Relaxed surfaces of La4Se2Br3 (P-3m1)

Miller indices refer to the conventional cell with roughly a = 4.3 Å, c = 17.6 Å. A slab's termination, or an adsorbate's site, needn't be the most stable one. Unless it was free, the lattice is the bulk crystal's, which may come from another functional.

A (0001) slab (3 Br, 4 La and 2 Se atoms), relaxed in r2SCAN+rVV10:
9
Lattice="4.3028 0 0 -2.1514 3.7263 0 0 0 29.6441" pbc="T T F"
Br 2.151 1.242 7.798
La 0 0 9.643
Se 0 2.484 11.258
La 2.151 1.242 12.883
Br 0 0 14.822
La 0 2.484 16.762
Se 2.151 1.242 18.386
La 0 0 20.001
Br 0 2.484 21.846
